Relaxed structures from a DFT study of an O vacancy holding one H in amorphous InGaZnO4 (cooled at 270 K/ps)

They can include metastable forms and reference structures, such as a clean host or a free molecule. Learned potentials proposed many of the starting structures, and made any amorphous part.

A periodic cell (24 Ga, 1 H, 24 In, 95 O and 24 Zn atoms, net moment 1 μB), relaxed in r2SCAN:
168
Lattice="12.9055 0 0 0 12.9055 0 0 0 12.9055" pbc="T T T"
O 0.386 0.801 0.121
Zn 11.74 2.116 0.118
O 6.081 9.648 0.218
Ga 4.088 2.881 0.448
In 10.213 7.719 0.407
Zn 1.588 11.302 0.618
In 0.426 7.057 0.728
O 3.018 9.918 0.654
In 3.574 6.416 0.802
O 12.722 10.631 0.771
O 8.11 4.049 1.026
O 1.17 5.104 1.042
O 10.88 5.741 0.992
O 5.522 12.499 0.98
O 8.522 8.686 1.316
O 8.572 11.54 1.355
Ga 1.521 1.382 1.498
In 9.378 0.625 1.642
O 10.552 2.538 1.645
O 5.573 2.885 1.577
Zn 9.828 4.328 1.751
O 11.757 7.996 1.866
O 1.985 12.6 2.041
O 3.11 2.379 2.109
O 4.592 7.955 2.133
In 6.541 8.717 2.126
O 1.948 7.632 2.158
Ga 6.87 3.976 2.292
Ga 3.103 9.103 2.301
Zn 12.173 9.834 2.419
Zn 6.697 12.104 2.547
O 0.565 2.521 2.63
O 3.68 5.276 2.587
In 1.93 4.141 2.751
Zn 9.003 10.139 2.774
O 6.618 5.678 2.885
O 11.098 0.25 3.025
O 7.847 0.674 3.06
Zn 10.911 6.648 3.135
In 4.854 2.131 3.392
O 7.067 10.342 3.412
In 11.565 2.238 3.462
O 9.528 5.225 3.484
In 3.117 12.187 3.623
O 10.684 10.331 3.715
In 4.78 6.579 3.798
O 9.31 7.783 3.849
O 0.606 9.323 3.773
O 3.352 10.176 3.765
O 5.029 0.09 3.859
O 6.776 3.029 3.962
Ga 8.018 6.378 3.953
In 1.31 7.365 4.12
O 6.575 7.769 4.132
Ga 11.067 11.995 4.412
O 11.689 3.942 4.619
Ga 7.853 1.503 4.739
O 9.585 2.236 4.68
O 1.609 5.114 4.658
O 12.293 6.716 4.651
O 3.187 7.768 4.928
O 12.826 11.819 5.122
O 2.485 0.411 5.227
O 4.22 3.103 5.157
In 9.715 4.243 5.432
Ga 12.786 5.1 5.42
Ga 0.333 10.046 5.377
In 6.83 9.314 5.475
O 7.906 5.356 5.57
O 4.771 5.67 5.622
In 10.189 8.416 5.569
Zn 5.464 12.186 5.612
In 6.167 4.088 5.823
Ga 3.462 9.406 5.759
O 7.285 12.819 5.845
O 5.059 10.343 5.925
O 10.278 12.642 5.927
Zn 3.049 4.724 5.983
Ga 0.92 0.103 6.101
O 12.758 1.602 6.071
O 8.707 9.835 6.148
Zn 3.468 1.746 6.249
Zn 10.69 1.542 6.313
O 11.917 9.228 6.342
O 1.847 10.109 6.414
O 7.175 2.356 6.457
O 10.046 6.679 6.767
In 8.789 11.721 7.015
O 10.355 3.187 7.125
O 6.728 7.904 7.138
O 4.7 0.465 7.228
O 0.131 4.56 7.176
O 2.356 2.955 7.331
Ga 0.499 2.725 7.39
Zn 8.126 6.092 7.442
In 4.936 6.733 7.534
Ga 6.571 1.044 7.601
O 6.173 5.067 7.744
O 2.981 5.847 7.723
O 3.672 8.576 7.663
O 1.533 12.721 7.855
Zn 11.563 9.943 8.024
Zn 2.091 7.528 8.306
Zn 10.945 6.938 8.398
In 1.394 10.594 8.527
O 10.209 11.168 8.46
O 7.595 12.664 8.482
Ga 3.352 12.851 8.46
O 0.236 7.053 8.564
Zn 2.948 4.217 8.814
O 8.575 4.551 8.798
O 12.442 2.334 8.888
Ga 0.16 5.248 8.933
O 6.319 10.214 8.862
O 3.421 11.081 8.875
Ga 7.032 8.407 8.971
Zn 6.692 3.855 9.101
Ga 4.515 9.575 9.097
O 6.216 1.979 9.188
In 10.285 3.326 9.176
O 8.39 7.132 9.194
O 11.325 5.272 9.548
O 11.063 8.676 9.492
O 5.37 7.74 9.56
Ga 12.071 0.857 9.93
O 3.287 1.071 9.911
O 10.29 1.315 9.925
O 4.424 3.941 9.943
O 1.575 8.974 9.941
Ga 7.01 11.629 9.883
O 1.466 4.629 10.018
Ga 4.731 2.155 10.247
Zn 12.801 8.028 10.341
Ga 8.472 5.455 10.449
H 0.815 1.059 10.453
In 10.478 10.843 10.465
Zn 9.378 8.194 10.559
O 12.133 12.061 10.681
O 7.443 8.927 10.941
O 6.917 4.585 11.028
O 4.333 9.57 11.037
O 8.548 11.632 10.993
O 9.555 3.893 11.191
O 5.859 12.259 11.17
Zn 9.226 0.633 11.338
Zn 5.089 5.193 11.322
Ga 1.995 0.767 11.486
O 9.393 6.573 11.642
Ga 5.749 8.376 11.578
Zn 2.615 8.844 11.634
In 11.139 5.178 11.823
O 12.14 7.139 11.904
O 5.121 1.988 12.034
O 12.432 3.556 11.977
O 10.046 9.482 12.009
O 2.636 12.079 12.042
In 1.534 4.175 12.059
Zn 7.935 3.304 12.212
O 5.188 6.835 12.344
O 2.136 7.186 12.36
Ga 6.252 0.617 12.548
In 4.514 11.156 12.538
O 7.915 1.353 12.57
O 2.405 2.244 12.557
O 3.663 4.547 12.629
In 8.127 10.251 12.667
O 10.553 0.453 12.782
Zn 12.031 12.156 12.843

A periodic cell (24 Ga, 1 H, 24 In, 95 O and 24 Zn atoms, net moment 1 μB), relaxed in HSE06:
168
Lattice="12.9055 0 0 0 12.9055 0 0 0 12.9055" pbc="T T T"
O 0.393 0.818 0.129
Zn 11.744 2.131 0.133
O 6.098 9.652 0.215
Ga 4.082 2.894 0.446
In 10.212 7.718 0.403
Zn 1.608 11.322 0.645
In 0.44 7.071 0.721
O 3.04 9.943 0.669
In 3.584 6.432 0.79
O 12.738 10.66 0.785
O 8.098 4.035 1.04
O 1.165 5.119 1.028
O 10.85 5.75 0.979
O 5.534 12.495 0.958
O 8.531 8.688 1.314
O 8.575 11.55 1.333
Ga 1.519 1.397 1.506
O 5.546 2.901 1.595
In 9.4 0.622 1.66
O 10.549 2.545 1.657
Zn 9.814 4.339 1.752
O 11.762 7.99 1.841
O 3.1 2.405 2.106
O 4.611 7.967 2.135
In 6.555 8.726 2.118
O 1.997 12.63 2.059
O 1.948 7.651 2.159
Ga 6.864 3.963 2.304
Ga 3.118 9.105 2.3
Zn 12.176 9.828 2.415
Zn 6.715 12.108 2.513
O 0.564 2.547 2.619
O 3.672 5.313 2.571
In 1.935 4.162 2.723
Zn 8.998 10.165 2.761
O 6.634 5.659 2.911
O 7.861 0.672 3.05
O 11.104 0.272 3.052
Zn 10.928 6.657 3.151
In 4.835 2.14 3.398
In 11.573 2.25 3.447
O 7.058 10.344 3.389
O 9.55 5.214 3.501
In 3.11 12.188 3.634
O 10.678 10.364 3.687
In 4.801 6.58 3.781
O 0.576 9.293 3.794
O 3.307 10.183 3.767
O 4.999 0.112 3.862
O 9.331 7.762 3.87
O 6.764 3.009 3.964
Ga 8.038 6.363 3.964
In 1.323 7.36 4.109
O 6.597 7.77 4.114
Ga 11.071 12 4.423
O 1.629 5.08 4.642
O 12.339 6.666 4.633
Ga 7.845 1.489 4.736
O 9.575 2.217 4.69
O 11.692 3.897 4.658
O 3.193 7.762 4.908
O 12.824 11.803 5.139
O 2.476 0.396 5.235
O 4.223 3.105 5.164
In 9.711 4.204 5.424
Ga 12.817 5.059 5.41
Ga 0.305 10.025 5.386
In 6.802 9.307 5.462
O 7.929 5.334 5.576
O 4.802 5.677 5.599
In 10.127 8.434 5.601
Zn 5.465 12.195 5.607
Ga 3.449 9.396 5.749
In 6.179 4.087 5.819
O 7.287 12.817 5.826
O 5.045 10.341 5.886
O 10.281 12.632 5.942
Zn 3.079 4.734 5.956
Ga 0.92 0.083 6.114
O 12.764 1.577 6.115
O 8.661 9.858 6.122
Zn 3.458 1.744 6.245
Zn 10.704 1.54 6.314
O 11.864 9.237 6.334
O 1.822 10.054 6.419
O 7.145 2.343 6.451
O 10.026 6.725 6.796
In 8.774 11.728 7.004
O 10.331 3.179 7.136
O 6.716 7.913 7.132
O 4.694 0.464 7.234
O 0.15 4.54 7.175
Ga 0.512 2.707 7.416
O 2.36 2.919 7.367
Zn 8.14 6.08 7.453
In 4.949 6.731 7.517
Ga 6.553 1.052 7.612
O 6.172 5.065 7.73
O 3.008 5.834 7.703
O 3.679 8.569 7.651
O 1.549 12.685 7.856
Zn 11.54 9.941 8.026
Zn 2.103 7.506 8.291
Zn 10.979 6.936 8.396
In 1.421 10.573 8.512
O 10.15 11.127 8.463
O 7.567 12.653 8.463
Ga 3.358 12.842 8.47
O 0.248 7.032 8.564
Zn 2.949 4.216 8.813
O 8.572 4.551 8.811
O 12.447 2.332 8.909
Ga 0.163 5.229 8.932
O 6.322 10.204 8.869
O 3.434 11.069 8.868
Ga 7.019 8.4 8.969
Zn 6.681 3.868 9.107
Ga 4.522 9.563 9.093
O 6.208 1.987 9.193
In 10.276 3.336 9.178
O 8.362 7.128 9.207
O 11.333 5.261 9.542
O 5.357 7.744 9.549
O 11.07 8.675 9.497
Ga 12.05 0.865 9.941
O 3.295 1.062 9.916
O 10.28 1.338 9.934
O 4.427 3.941 9.945
O 1.58 8.973 9.927
Ga 7.009 11.624 9.879
O 1.471 4.634 10.024
Ga 4.727 2.159 10.252
Zn 12.807 8.024 10.335
H 0.818 1.022 10.453
Ga 8.475 5.461 10.454
In 10.456 10.84 10.457
Zn 9.373 8.19 10.551
O 12.084 12.071 10.681
O 7.44 8.93 10.94
O 6.921 4.599 11.03
O 4.345 9.575 11.039
O 8.541 11.63 10.992
O 9.561 3.915 11.192
O 5.859 12.257 11.161
Zn 5.091 5.197 11.328
Zn 9.23 0.631 11.353
Ga 2.009 0.771 11.491
O 9.404 6.581 11.636
Ga 5.756 8.389 11.585
Zn 2.622 8.861 11.621
In 11.141 5.188 11.825
O 12.162 7.125 11.903
O 5.106 1.987 12.039
O 12.431 3.578 11.993
O 10.041 9.484 12.001
In 1.529 4.176 12.058
O 2.651 12.091 12.056
Zn 7.942 3.317 12.214
O 5.189 6.849 12.341
O 2.151 7.219 12.38
Ga 6.249 0.619 12.528
O 7.898 1.367 12.539
O 2.403 2.259 12.548
In 4.522 11.161 12.534
O 3.656 4.558 12.631
In 8.134 10.247 12.664
O 10.551 0.466 12.803
Zn 12.041 12.172 12.834

A periodic cell (24 Ga, 1 H, 24 In, 95 O and 24 Zn atoms, charge -1), relaxed in r2SCAN:
168
Lattice="12.9055 0 0 0 12.9055 0 0 0 12.9055" pbc="T T T"
O 6.03 9.567 0.026
O 10.513 0.61 0.057
Zn 11.955 1.985 0.209
In 10.103 7.622 0.241
O 0.665 0.8 0.344
O 2.801 9.759 0.297
Ga 4.155 2.796 0.409
Zn 1.329 11.401 0.609
O 11.095 5.679 0.729
In 0.179 6.742 0.832
O 5.7 12.297 0.761
In 3.343 6.218 0.9
O 12.398 10.757 1.051
O 8.348 3.652 1.185
O 1.231 4.929 1.24
O 8.381 8.486 1.182
Zn 10.922 12.081 1.342
In 9.022 1.485 1.394
O 9.192 11.193 1.373
O 5.612 2.9 1.632
O 10.817 2.653 1.801
Zn 10.081 4.443 1.825
Ga 1.609 1.105 1.909
O 4.533 7.723 1.934
O 3.159 2.2 1.987
O 11.556 7.897 1.971
In 6.388 8.721 1.964
Ga 3.109 9.011 1.957
O 1.825 7.622 2.054
O 2.048 12.267 2.194
Ga 6.955 3.913 2.353
Zn 6.585 12.096 2.548
Zn 12.154 9.632 2.633
O 3.644 5.188 2.721
Zn 9.029 9.828 2.78
O 7.804 0.699 2.872
In 2.006 3.95 2.905
O 6.686 5.623 2.862
O 0.728 2.292 3.003
O 11.167 0.123 3.118
O 3.909 10.059 3.144
O 7.087 10.3 3.199
In 4.897 1.972 3.344
O 9.511 5.362 3.442
Zn 10.855 6.822 3.454
In 11.657 2.119 3.659
In 4.786 6.554 3.768
O 5.072 12.857 3.823
In 3.167 11.776 3.868
O 6.924 2.984 4.017
Ga 7.983 6.454 3.976
O 6.513 7.779 4.009
O 9.219 7.938 3.963
O 0.6 9.273 3.951
O 10.685 10.258 3.962
In 1.378 7.333 4.103
O 11.575 4.037 4.541
Ga 11.027 11.973 4.591
Ga 7.86 1.347 4.697
O 9.605 2.076 4.684
O 1.593 5.125 4.688
O 2.518 0.597 4.83
O 12.356 6.763 4.762
O 3.237 7.816 4.905
O 4.285 3.052 4.999
O 12.831 11.846 5.126
In 9.599 4.112 5.309
In 6.819 9.377 5.271
Ga 12.753 5.074 5.424
Ga 0.478 10.142 5.543
O 7.955 5.41 5.636
O 4.812 5.658 5.596
In 10.239 8.831 5.599
O 7.447 12.616 5.574
Ga 0.965 0.29 5.733
O 5.079 10.398 5.736
Zn 5.556 12.283 5.69
O 12.677 1.73 5.781
In 6.164 3.99 5.832
O 2.254 10.63 5.76
Ga 3.566 9.348 5.878
Zn 3.073 4.804 6.006
O 8.582 9.959 6.067
Zn 3.462 1.771 6.15
O 10.383 12.55 6.228
Zn 10.715 1.517 6.465
O 7.023 2.139 6.466
O 12.049 9.495 6.674
O 10.207 7.081 6.751
O 6.747 7.886 7.021
O 10.038 3.136 7.123
O 0.082 4.436 7.119
In 8.66 11.734 7.142
O 4.627 0.47 7.246
O 2.5 3.215 7.153
Ga 0.711 2.59 7.283
O 1.63 0.696 7.421
Zn 8.485 6.364 7.396
In 5.065 6.66 7.558
O 5.832 4.739 7.745
O 3.665 8.701 7.675
O 3.071 5.997 7.771
Ga 6.393 1.132 7.861
Zn 11.558 7.656 7.914
Ga 3.104 0.113 8.388
Zn 11.426 10.564 8.371
Zn 2.17 7.551 8.47
O 7.378 12.633 8.53
O 12.405 2.259 8.603
O 0.304 6.881 8.601
O 6.021 10.297 8.577
O 9.526 10.641 8.701
Zn 3.02 4.316 8.794
O 8.49 4.844 8.829
Ga 6.953 8.603 8.783
Ga 0.053 5.048 8.881
Ga 4.228 9.972 8.944
O 2.902 11.269 8.878
O 12.682 11.884 9.018
In 10.134 3.245 9.15
O 8.494 7.554 9.179
Zn 6.631 3.98 9.253
O 6.121 2.086 9.386
Ga 12.131 0.681 9.46
O 11.486 8.854 9.46
O 11.322 4.979 9.643
O 5.694 7.469 9.595
O 10.355 1.042 9.731
O 3.077 1.166 9.883
O 1.442 4.505 9.909
Zn 9.555 9.091 9.945
Ga 6.897 11.423 9.942
O 1.719 8.737 10.036
O 4.369 4.003 10.075
In 1.268 10.856 10.235
Ga 8.308 5.993 10.274
Ga 4.531 2.192 10.381
Zn 12.894 7.785 10.371
O 7.281 9.481 10.631
H 0.404 0.884 10.708
O 4.229 9.599 10.78
O 5.473 12.212 10.906
O 6.931 4.907 11.098
O 9.549 3.332 11.18
Zn 9.361 0.603 11.317
Zn 5.006 5.381 11.31
Ga 5.681 8.48 11.302
O 8.024 12.008 11.387
Ga 1.813 0.905 11.603
O 9.454 6.336 11.622
Zn 2.817 8.236 11.627
In 10.952 4.771 11.719
O 2.344 12.013 11.834
O 9.963 9.439 11.893
In 11.988 10.025 11.926
In 1.594 4.305 12.007
O 4.58 7.142 12.049
O 5.161 1.833 12.066
Zn 7.847 3.457 12.116
O 12.544 3.492 12.085
Ga 6.392 0.375 12.227
O 2.575 2.438 12.185
O 12.181 7.849 12.166
O 1.829 6.61 12.259
In 4.389 11.093 12.411
O 7.863 1.488 12.465
O 3.88 4.538 12.746
In 8.171 10.304 12.662

A periodic cell (24 Ga, 1 H, 24 In, 95 O and 24 Zn atoms, charge -1), relaxed in HSE06:
168
Lattice="12.9055 0 0 0 12.9055 0 0 0 12.9055" pbc="T T T"
O 6.056 9.563 0.024
O 10.501 0.609 0.074
Zn 11.952 1.986 0.205
In 10.119 7.609 0.225
O 0.673 0.812 0.337
O 2.837 9.789 0.336
Ga 4.154 2.812 0.411
Zn 1.326 11.431 0.611
O 11.093 5.677 0.713
In 0.189 6.75 0.831
O 5.687 12.295 0.756
In 3.364 6.24 0.894
O 12.398 10.758 1.053
O 8.337 3.643 1.185
O 1.212 4.935 1.229
O 8.395 8.451 1.159
In 9.015 1.497 1.382
O 9.193 11.156 1.36
Zn 10.907 12.075 1.357
O 5.597 2.902 1.649
O 10.804 2.65 1.803
Zn 10.077 4.446 1.818
Ga 1.606 1.136 1.898
In 6.426 8.673 1.931
O 3.152 2.23 1.995
O 4.541 7.75 1.951
O 11.562 7.885 1.958
Ga 3.105 9.017 1.983
O 1.823 7.626 2.066
O 2.058 12.307 2.185
Ga 6.951 3.903 2.358
Zn 6.589 12.093 2.538
Zn 12.148 9.621 2.636
O 3.631 5.221 2.708
Zn 9.014 9.817 2.78
O 7.821 0.694 2.858
In 1.998 3.974 2.881
O 6.697 5.613 2.862
O 0.72 2.317 2.988
O 11.179 0.124 3.132
O 7.055 10.272 3.167
O 3.759 10.014 3.291
In 4.884 1.98 3.352
O 9.528 5.352 3.448
Zn 10.865 6.825 3.462
In 11.657 2.117 3.645
In 4.789 6.55 3.771
O 5.05 12.865 3.809
In 3.142 11.814 3.859
O 6.917 2.971 4.015
Ga 7.998 6.436 3.978
O 6.523 7.761 3.998
O 9.226 7.928 3.96
O 0.565 9.246 3.978
O 10.672 10.263 3.963
In 1.381 7.33 4.105
O 11.575 4.005 4.563
Ga 11.023 11.972 4.597
Ga 7.859 1.349 4.685
O 9.601 2.075 4.684
O 1.603 5.098 4.677
O 12.38 6.724 4.747
O 2.5 0.594 4.85
O 3.222 7.776 4.937
O 4.303 3.034 5.015
O 12.816 11.843 5.151
In 9.606 4.093 5.314
In 6.783 9.358 5.254
Ga 12.771 5.044 5.412
O 7.976 5.391 5.631
O 4.825 5.642 5.582
In 10.193 8.856 5.601
Ga 0.457 10.136 5.551
O 7.427 12.639 5.571
O 5.073 10.392 5.737
Zn 5.543 12.278 5.68
Ga 0.96 0.272 5.766
O 12.684 1.717 5.799
In 6.17 3.983 5.836
Ga 3.542 9.359 5.834
O 2.217 10.622 5.797
Zn 3.077 4.802 6.009
O 8.537 9.983 6.015
Zn 3.453 1.769 6.165
O 10.354 12.549 6.218
Zn 10.72 1.515 6.452
O 7.022 2.148 6.473
O 10.196 7.122 6.747
O 12.015 9.498 6.666
O 6.722 7.9 7.011
O 10.041 3.127 7.13
O 0.094 4.434 7.119
In 8.637 11.729 7.12
O 2.499 3.215 7.168
O 4.626 0.471 7.257
Ga 0.715 2.587 7.288
O 1.644 0.691 7.436
Zn 8.504 6.35 7.401
In 5.066 6.663 7.539
O 5.872 4.771 7.731
O 3.649 8.718 7.654
O 3.089 5.997 7.767
Ga 6.395 1.131 7.856
Zn 11.592 7.693 7.867
Ga 3.113 0.11 8.406
Zn 2.178 7.563 8.448
Zn 11.412 10.575 8.381
O 7.37 12.622 8.516
O 12.427 2.259 8.617
O 0.311 6.889 8.579
O 6.007 10.294 8.597
O 9.504 10.617 8.656
Zn 3.014 4.331 8.808
O 8.515 4.835 8.83
Ga 6.93 8.598 8.777
Ga 0.064 5.061 8.873
Ga 4.215 9.959 8.941
O 2.904 11.274 8.909
O 12.674 11.885 9.045
In 10.153 3.245 9.15
Zn 6.64 3.986 9.239
O 8.463 7.542 9.177
O 6.128 2.091 9.377
O 11.48 8.856 9.445
Ga 12.142 0.688 9.472
O 11.343 4.962 9.643
O 5.652 7.492 9.578
O 10.375 1.056 9.752
O 3.098 1.168 9.898
O 1.445 4.554 9.931
Zn 9.552 9.078 9.928
Ga 6.899 11.419 9.941
O 1.728 8.744 10.038
O 4.381 4.006 10.07
In 1.264 10.858 10.248
Ga 8.328 5.979 10.269
Zn 12.894 7.811 10.346
Ga 4.55 2.201 10.38
O 7.281 9.469 10.627
H 0.419 0.888 10.718
O 4.229 9.606 10.79
O 5.491 12.213 10.921
O 6.945 4.912 11.087
O 9.559 3.353 11.171
Zn 9.365 0.576 11.32
Zn 5.019 5.382 11.314
Ga 5.685 8.49 11.294
O 8.042 11.98 11.376
Ga 1.837 0.911 11.601
O 9.479 6.339 11.602
Zn 2.828 8.246 11.63
In 10.965 4.773 11.709
O 2.347 12.019 11.833
O 9.979 9.427 11.887
In 11.999 10.009 11.944
In 1.59 4.309 12.018
O 5.158 1.844 12.071
Zn 7.865 3.456 12.108
O 12.547 3.503 12.092
O 4.609 7.148 12.061
Ga 6.38 0.382 12.236
O 2.572 2.452 12.198
O 12.198 7.84 12.16
O 1.856 6.629 12.291
In 4.402 11.09 12.406
O 7.86 1.477 12.458
In 8.186 10.285 12.646
O 3.881 4.551 12.752

A periodic cell (24 Ga, 24 In, 96 O and 24 Zn atoms), relaxed in r2SCAN:
168
Lattice="12.9055 0 0 0 12.9055 0 0 0 12.9055" pbc="T T T"
O 6.157 9.666 0.073
O 4.234 4.785 0.356
Zn 1.35 11.651 0.358
In 9.653 7.592 0.457
Ga 4.102 2.981 0.565
O 2.953 10.357 0.592
In 3.11 6.485 0.818
O 5.688 12.392 0.756
O 1.368 5.121 0.899
O 10.681 5.787 0.897
O 12.521 10.85 0.934
In 12.78 6.612 0.998
O 8.12 3.548 1.11
In 8.888 1.199 1.235
Ga 1.48 1.63 1.237
Zn 11.169 12.274 1.172
O 11.497 8.362 1.303
O 9.213 11.652 1.308
O 8.371 8.888 1.404
O 10.536 2.523 1.659
O 5.562 2.696 1.746
Zn 9.804 4.29 1.685
O 1.665 7.947 1.744
O 2.052 12.846 1.727
In 6.379 8.851 2.038
O 2.998 2.585 2.127
O 4.425 8.093 2.062
Ga 2.923 9.268 2.068
O 0.354 2.532 2.403
Ga 6.876 3.804 2.399
Zn 12.082 9.627 2.616
Zn 6.343 12.286 2.605
In 1.574 4.178 2.805
Zn 8.873 10.457 2.811
O 7.762 0.664 2.91
O 6.6 5.564 2.852
O 2.942 5.8 2.962
O 12.736 5.992 3.032
O 11.408 0.06 3.132
O 6.916 10.486 3.274
In 11.482 2.147 3.443
In 4.671 2.127 3.482
O 9.379 4.958 3.494
Zn 10.927 6.225 3.534
In 2.731 12.329 3.537
In 4.749 6.585 3.669
O 2.813 10.27 3.657
O 4.759 0.038 3.811
O 9.449 7.515 3.798
O 10.549 10.284 3.88
Ga 7.973 6.293 3.989
In 1.369 7.128 4.023
O 6.585 7.782 3.984
O 6.84 2.943 4.09
O 0.124 8.889 4.117
Ga 11.119 11.923 4.604
Ga 7.817 1.343 4.708
O 9.591 2.009 4.73
O 11.648 3.791 4.791
O 3.281 7.779 4.796
O 1.689 4.014 4.885
O 2.067 0.528 5.117
O 4.348 2.881 5.323
In 6.623 9.363 5.338
In 9.604 4.058 5.429
O 4.861 5.539 5.427
In 10.073 8.686 5.428
Ga 3.294 9.483 5.415
O 12.855 11.605 5.38
Zn 5.374 12.305 5.642
O 7.271 12.651 5.61
Ga 0.152 4.502 5.738
O 7.902 5.36 5.698
Ga 0.243 9.797 5.7
O 4.863 10.414 5.685
O 0.309 6.355 5.757
In 6.19 3.944 5.956
Zn 3.154 4.569 6.008
O 8.48 9.877 5.968
O 10.217 12.467 6.094
Zn 3.223 1.691 6.295
Ga 0.758 0.069 6.38
O 10.284 6.79 6.405
Zn 10.484 1.447 6.516
O 1.819 9.493 6.549
O 7.217 2.221 6.588
O 11.736 9.236 6.781
O 6.786 7.823 6.98
O 12.345 1.157 7.086
Zn 12.027 7.202 7.077
In 8.595 11.636 7.084
O 9.988 3.134 7.231
In 4.989 6.713 7.207
O 4.783 0.439 7.315
Zn 8.651 6.378 7.377
O 0.148 3.869 7.491
O 2.971 6.038 7.508
O 2.908 3.159 7.613
O 1.947 0.715 7.676
O 5.541 4.785 7.848
O 4.062 8.521 7.758
Ga 6.475 1.161 7.875
Zn 2.135 7.812 7.879
Ga 1.347 2.642 8.444
O 6.281 10.268 8.538
Zn 11.471 10.389 8.478
O 7.511 12.692 8.544
Ga 3.443 0.111 8.589
O 0.311 6.936 8.588
O 12.805 11.792 8.619
Ga 7.11 8.563 8.686
O 9.611 10.571 8.665
Zn 3.388 4.696 8.807
O 8.394 5.025 8.849
O 3.19 11.24 8.794
Ga 12.118 0.612 8.897
Ga 0.052 5.123 8.857
Ga 4.449 9.91 8.851
O 8.757 7.725 9.005
In 9.973 3.429 9.218
Zn 6.658 4.087 9.202
O 6.08 2.216 9.358
O 10.483 1.203 9.474
O 11.291 5.053 9.551
O 1.438 4.242 9.712
O 2.014 8.734 9.734
O 0.515 1.609 9.812
In 1.348 10.753 9.832
O 6.343 7.307 9.925
Ga 7.075 11.466 9.947
O 3.221 1.235 10.03
Zn 9.394 9.273 10.088
Ga 7.987 6.261 10.243
Ga 4.569 2.426 10.414
Zn 0.458 7.684 10.424
O 12.454 9.694 10.377
O 4.087 4.183 10.474
O 4.486 9.555 10.723
O 7.425 9.589 10.717
O 5.632 12.249 10.942
Zn 3.243 7.9 10.995
Zn 9.511 0.589 11.068
O 6.9 4.802 11.071
O 8.412 11.928 11.16
Ga 1.624 1.037 11.271
O 9.653 3.467 11.263
Ga 5.954 8.521 11.401
O 1.914 12.047 11.396
In 10.889 5.225 11.625
Zn 5.153 5.375 11.654
O 2.084 6.534 11.695
O 9.129 6.501 11.655
In 1.535 4.401 11.809
O 12.207 7.182 11.893
O 9.899 9.313 11.962
O 5.064 2.031 12.134
Zn 7.881 3.445 12.064
O 12.409 3.884 12.133
O 4.757 7.245 12.139
Ga 6.221 0.591 12.269
O 7.841 1.429 12.278
In 11.928 9.413 12.36
In 4.564 11.044 12.392
O 2.383 2.486 12.463
In 8.264 10.517 12.684
O 10.519 0.652 12.75
O 0.39 0.932 12.753
Zn 11.7 2.224 12.77
